Relaxed structures: P-43m Cu3NbS4(110) on P-4m2 HgCdTe2(100) [zincblende (110)]

2 cells of Cu3NbS4(110) on 3 of HgCdTe2(100), with [1-10] along [011]; the film is strained by +4.2% and +3.6% in the plane and −2.3% along its normal. The learned potential PET-MAD placed the film on the substrate, for up to three pairs of terminations. DFT then relaxed up to 6 Å on each side of the interface, with the rest of the substrate held and the rest of the film rigid, and the same atoms of each slab alone.

The interface (15 Cd, 30 Cu, 15 Hg, 10 Nb, 40 S and 30 Te atoms), relaxed in r2SCAN+rVV10:
140
Lattice="4.6089 6.5552 0 -9.2178 6.5552 0 0 0 56" pbc="T T F"
Te -2.307 4.779 7.238
Te 2.302 4.779 7.238
Te -2.307 11.334 7.238
Hg -4.61 6.106 8.037
Hg -0.001 6.106 8.037
Hg -4.61 12.661 8.037
Cd -2.302 3.359 9.678
Cd 2.307 3.359 9.678
Cd -2.302 9.914 9.678
Te 0.002 1.704 9.78
Te -4.607 8.259 9.78
Te 0.002 8.259 9.78
Hg 0 0 12.06
Te -2.304 4.909 12.06
Te 2.304 4.909 12.06
Hg -4.609 6.555 12.06
Hg 0 6.555 12.06
Te -2.304 11.464 12.06
Te 0 1.646 14.365
Cd -2.304 3.278 14.365
Cd 2.304 3.278 14.365
Te -4.609 8.201 14.365
Te 0 8.201 14.365
Cd -2.304 9.833 14.365
Hg 0 0 16.669
Te -2.304 4.909 16.669
Te 2.304 4.909 16.669
Hg -4.609 6.555 16.669
Hg 0 6.555 16.669
Te -2.304 11.464 16.669
Te 0 1.646 18.974
Cd -2.304 3.278 18.974
Cd 2.304 3.278 18.974
Te -4.609 8.201 18.974
Te 0 8.201 18.974
Cd -2.304 9.833 18.974
Hg 0 0 21.278
Te -2.304 4.909 21.278
Te 2.304 4.909 21.278
Hg -4.609 6.555 21.278
Hg 0 6.555 21.278
Te -2.304 11.464 21.278
Te 0 1.646 23.583
Cd -2.304 3.278 23.583
Cd 2.304 3.278 23.583
Te -4.609 8.201 23.583
Te 0 8.201 23.583
Cd -2.304 9.833 23.583
Hg -4.509 6.183 25.563
Te -7.045 5.049 25.804
Te -2.117 4.873 25.908
Te 2.265 4.877 25.91
Hg -0.26 0.316 26.04
Hg 0.112 6.712 26.009
Cd -2.393 9.509 27.607
Cd -7.125 9.327 27.773
Te -4.645 7.953 27.924
Te 0.056 8.387 28.308
Cd -2.146 3.432 28.368
Te -0.211 1.402 28.549
Cu -4.276 9.401 29.939
S -2.408 5.635 29.963
Cu -0.379 6.66 30.033
S -6.593 9.912 30.292
S 0.846 5.965 31.826
S -5.884 6.095 31.781
Nb -1.24 4.928 31.861
Cu -3.622 6.543 31.939
Nb -5.785 8.391 31.868
S -0.939 2.68 32.034
S -3.484 8.901 31.989
Cu 1.223 3.619 32.105
S -2.357 5.717 33.733
Cu -6.944 6.68 33.741
Cu -2.312 3.349 33.788
Cu -0.179 6.693 33.765
S -6.802 9.076 33.835
S 0.023 9.064 33.785
Cu -4.61 9.905 33.778
S -4.566 12.325 33.772
S -1.279 2.471 35.642
S -5.888 5.748 35.642
S 1.156 5.95 35.646
Cu 3.445 6.625 35.649
Nb 1.146 8.264 35.641
S -3.453 9.227 35.646
Cu -1.164 9.902 35.649
Nb -3.463 11.541 35.641
Cu -2.346 3.37 37.524
S -2.264 5.771 37.539
Cu -6.955 6.648 37.524
Cu -0.044 6.655 37.526
S -6.873 9.049 37.539
S 0.041 9.05 37.509
Cu -4.653 9.933 37.526
S -4.568 12.328 37.509
S -1.149 2.672 39.408
Cu 1.141 3.347 39.411
Nb -1.158 4.986 39.403
S 1.025 5.748 39.405
S -5.757 5.95 39.408
Cu -3.468 6.625 39.411
Nb -5.767 8.264 39.403
S -3.584 9.026 39.405
Cu -2.349 3.377 41.288
S -2.263 5.773 41.271
Cu -0.042 6.648 41.286
Cu -6.958 6.655 41.288
S 0.04 9.049 41.301
S -6.872 9.05 41.271
Cu -4.651 9.925 41.286
S -4.569 12.327 41.301
S -1.279 2.471 43.167
S -5.888 5.748 43.167
S 1.156 5.95 43.17
Cu 3.445 6.625 43.174
Nb 1.146 8.264 43.166
S -3.453 9.227 43.17
Cu -1.164 9.902 43.174
Nb -3.463 11.541 43.166
Cu -0.124 6.653 45.006
S 0.033 9.047 45.03
Cu -4.733 9.931 45.006
S -4.576 12.325 45.03
Cu -2.304 3.342 45.071
S -2.282 5.726 45.073
Cu -6.913 6.62 45.071
S -6.891 9.004 45.073
S 1.053 5.799 46.814
S -3.555 9.076 46.814
S -1.08 2.73 46.942
Cu 1.169 3.425 46.872
S -5.689 6.008 46.942
Cu -3.44 6.703 46.872
Nb -1.177 5.005 46.975
Nb -5.786 8.283 46.975
Cu -0.139 6.918 48.313
Cu -4.748 10.195 48.313
S -2.167 6.169 48.756
S -6.776 9.446 48.756

The strained slab of P-43m Cu3NbS4(110) alone (30 Cu, 10 Nb and 40 S atoms), relaxed in r2SCAN+rVV10:
80
Lattice="4.6089 6.5552 0 -9.2178 6.5552 0 0 0 32" pbc="T T F"
S -2.183 6.158 6.652
S -6.797 9.429 6.651
Cu -0.133 6.867 7.031
Cu -4.748 10.14 7.025
Nb -1.186 5.015 8.441
Nb -5.796 8.291 8.441
S -1.071 2.731 8.466
Cu 1.168 3.442 8.547
S -5.676 6.008 8.467
Cu -3.438 6.724 8.547
S 1.045 5.818 8.582
S -3.567 9.099 8.579
Cu -2.293 3.354 10.334
Cu -6.901 6.631 10.335
S -2.279 5.741 10.357
Cu -0.112 6.641 10.4
S -6.889 9.018 10.357
S 0.035 9.053 10.373
Cu -4.722 9.92 10.4
S -4.574 12.331 10.373
S -1.276 2.476 12.238
S -5.885 5.754 12.238
S 1.159 5.955 12.241
Cu 3.448 6.63 12.245
Nb 1.15 8.269 12.236
S -3.45 9.233 12.241
Cu -1.161 9.908 12.245
Nb -3.459 11.547 12.236
Cu -2.343 3.376 14.119
S -2.261 5.777 14.134
Cu -6.952 6.653 14.119
Cu -0.041 6.661 14.121
S -6.87 9.054 14.134
S 0.044 9.056 14.104
Cu -4.65 9.938 14.121
S -4.564 12.333 14.104
S -1.145 2.678 16.003
Cu 1.144 3.352 16.007
Nb -1.155 4.991 15.999
S 1.028 5.754 16
S -5.754 5.955 16.003
Cu -3.465 6.63 16.007
Nb -5.764 8.269 15.999
S -3.581 9.031 16
Cu -2.346 3.383 17.884
S -2.26 5.778 17.866
Cu -6.955 6.66 17.884
Cu -0.039 6.653 17.881
S -6.869 9.056 17.866
S 0.043 9.054 17.897
Cu -4.648 9.931 17.881
S -4.566 12.332 17.897
S -1.276 2.476 19.762
S -5.885 5.754 19.762
S 1.159 5.955 19.765
Cu 3.448 6.63 19.769
Nb 1.15 8.269 19.761
S -3.45 9.233 19.765
Cu -1.161 9.908 19.769
Nb -3.459 11.547 19.761
Cu -0.121 6.659 21.601
S 0.036 9.053 21.625
Cu -4.73 9.936 21.601
S -4.573 12.33 21.625
Cu -2.301 3.348 21.666
S -2.279 5.732 21.668
Cu -6.91 6.625 21.666
S -6.887 9.009 21.668
S 1.057 5.804 23.409
S -3.552 9.082 23.409
S -1.077 2.736 23.537
Cu 1.172 3.43 23.468
S -5.686 6.013 23.537
Cu -3.437 6.708 23.468
Nb -1.174 5.011 23.571
Nb -5.783 8.288 23.571
Cu -0.136 6.923 24.909
Cu -4.745 10.201 24.909
S -2.164 6.174 25.352
S -6.772 9.452 25.352

The interface (15 Cd, 30 Cu, 15 Hg, 10 Nb, 40 S and 30 Te atoms), relaxed in r2SCAN+rVV10:
140
Lattice="4.6089 6.5552 0 -9.2178 6.5552 0 0 0 56" pbc="T T F"
Te 0.003 1.511 7.133
Te -4.606 8.066 7.133
Te 0.003 8.066 7.133
Cd -2.301 2.846 7.953
Cd -6.91 9.401 7.953
Cd -2.301 9.401 7.953
Hg 0.003 0.12 9.556
Hg -4.606 6.675 9.556
Hg 0.003 6.675 9.556
Te -6.912 4.975 9.724
Te -2.304 4.975 9.724
Te 2.305 4.975 9.724
Te 0 1.646 11.978
Cd -2.304 3.278 11.978
Cd 2.304 3.278 11.978
Te -4.609 8.201 11.978
Te 0 8.201 11.978
Cd -2.304 9.833 11.978
Hg 0 0 14.283
Te -2.304 4.909 14.283
Te 2.304 4.909 14.283
Hg -4.609 6.555 14.283
Hg 0 6.555 14.283
Te -2.304 11.464 14.283
Te 0 1.646 16.587
Cd -2.304 3.278 16.587
Cd 2.304 3.278 16.587
Te -4.609 8.201 16.587
Te 0 8.201 16.587
Cd -2.304 9.833 16.587
Hg 0 0 18.892
Te -2.304 4.909 18.892
Te 2.304 4.909 18.892
Hg -4.609 6.555 18.892
Hg 0 6.555 18.892
Te -2.304 11.464 18.892
Te 0 1.646 21.196
Cd -2.304 3.278 21.196
Cd 2.304 3.278 21.196
Te -4.609 8.201 21.196
Te 0 8.201 21.196
Cd -2.304 9.833 21.196
Hg 0 0 23.5
Te -2.304 4.909 23.5
Te 2.304 4.909 23.5
Hg -4.609 6.555 23.5
Hg 0 6.555 23.5
Te -2.304 11.464 23.5
Te 0.133 8.34 25.696
Cd -2.337 9.663 25.675
Te 0.005 1.742 25.764
Te -4.675 8.124 25.841
Cd 2.378 3.382 25.918
Cd -2.199 3.514 25.987
Hg -0.193 6.308 27.493
Hg 4.213 6.273 27.595
Hg -4.744 5.907 27.652
Te -2.624 11.279 27.914
Te 2 4.737 28.444
Te -2.314 4.887 28.432
Cu 3.028 6.423 30.055
Cu -2.226 10.145 30.087
S 0.5 0.792 30.165
S -4.554 3.432 30.254
S -5.363 6.992 31.923
S 1.751 7.133 31.856
Nb -0.747 1.565 31.957
Nb -5.413 4.696 32
Cu -3.204 2.933 32.097
S -1.014 3.823 32.075
Cu -7.633 6.475 32.086
S -3.083 10.675 32.1
Cu 2.736 6.385 33.842
S 0.306 0.787 33.87
Cu 0.291 3.167 33.88
S -4.358 3.965 33.921
S 2.571 4.008 33.877
Cu -4.258 6.385 33.859
S -2.035 7.291 33.877
Cu -1.953 9.7 33.901
S -0.725 4.042 35.741
Nb 1.458 4.804 35.739
Cu -0.841 6.443 35.747
S 1.448 7.118 35.744
S -5.334 7.32 35.741
Nb -3.151 8.082 35.739
Cu -5.45 9.721 35.747
S -3.16 10.396 35.744
S 0.26 0.741 37.637
Cu 0.342 3.142 37.622
S -4.349 4.019 37.637
S 2.563 4.018 37.607
Cu -4.267 6.42 37.622
Cu 2.649 6.413 37.624
S -2.046 7.295 37.607
Cu -1.96 9.69 37.624
Nb -0.846 1.527 39.502
Cu -3.145 3.166 39.51
S -0.856 3.84 39.506
Nb -5.455 4.804 39.502
Cu -7.754 6.443 39.51
S -5.465 7.118 39.506
S 1.579 7.32 39.503
S -3.029 10.597 39.503
S 0.259 0.74 41.369
Cu 0.344 3.135 41.386
S -4.35 4.018 41.369
S 2.564 4.019 41.4
Cu -4.265 6.413 41.386
Cu 2.646 6.42 41.384
S -2.045 7.296 41.4
Cu -1.963 9.698 41.384
S -0.725 4.042 43.265
Nb 1.458 4.804 43.264
Cu -0.841 6.443 43.272
S 1.448 7.118 43.268
S -5.334 7.32 43.265
Nb -3.151 8.082 43.264
Cu -5.45 9.721 43.272
S -3.16 10.396 43.268
S 2.571 4.021 45.128
Cu 2.728 6.414 45.104
S -2.037 7.298 45.128
Cu -1.881 9.692 45.104
S 0.277 0.786 45.171
Cu 0.299 3.17 45.169
S -4.332 4.064 45.171
Cu -4.31 6.448 45.169
S 1.551 7.269 46.912
S -3.058 10.547 46.912
Cu -3.174 3.088 46.971
S -0.924 3.782 47.04
Cu -7.782 6.365 46.971
S -5.533 7.06 47.04
Nb -0.827 1.507 47.074
Nb -5.436 4.785 47.074
Cu 2.743 6.15 48.412
Cu -1.865 9.428 48.412
S 0.162 0.344 48.854
S -4.447 3.621 48.854
